Relaxed crystal structures

Pt3O4 (Pm-3n), relaxed in r2SCAN+rVV10:
{"group": "Pm-3n", "cell": {"a": 5.579}, "sites": [["Pt", "6c", 0.25, 0, 0.5], ["O", "8e", 0.25, 0.25, 0.25]]}

NaPt3O4 (Pm-3n), relaxed in r2SCAN+rVV10:
{"group": "Pm-3n", "cell": {"a": 5.683}, "sites": [["Na", "2a", 0, 0, 0], ["Pt", "6c", 0.25, 0, 0.5], ["O", "8e", 0.25, 0.25, 0.25]]}

NePt3O4 (Pm-3n), no spin, relaxed in r2SCAN+rVV10:
{"group": "Pm-3n", "cell": {"a": 5.625}, "sites": [["Ne", "2a", 0, 0, 0], ["Pt", "6c", 0.25, 0, 0.5], ["O", "8e", 0.25, 0.25, 0.25]]}

CaPt3O4 (Pm-3n), relaxed in r2SCAN+rVV10:
{"group": "Pm-3n", "cell": {"a": 5.783}, "sites": [["Ca", "2a", 0, 0, 0], ["Pt", "6c", 0.25, 0, 0.5], ["O", "8e", 0.25, 0.25, 0.25]]}

Pt3ThS4 (Pm-3n), relaxed in r2SCAN+rVV10:
{"group": "Pm-3n", "cell": {"a": 6.673}, "sites": [["Th", "2a", 0, 0, 0], ["Pt", "6c", 0.25, 0, 0.5], ["S", "8e", 0.25, 0.25, 0.25]]}

AcPt3S4 (Pm-3n), relaxed in r2SCAN+rVV10:
{"group": "Pm-3n", "cell": {"a": 6.781}, "sites": [["Ac", "2a", 0, 0, 0], ["Pt", "6c", 0.25, 0, 0.5], ["S", "8e", 0.25, 0.25, 0.25]]}

YPt3S4 (Pm-3n), relaxed in r2SCAN+rVV10:
{"group": "Pm-3n", "cell": {"a": 6.626}, "sites": [["Y", "2a", 0, 0, 0], ["Pt", "6c", 0.25, 0, 0.5], ["S", "8e", 0.25, 0.25, 0.25]]}
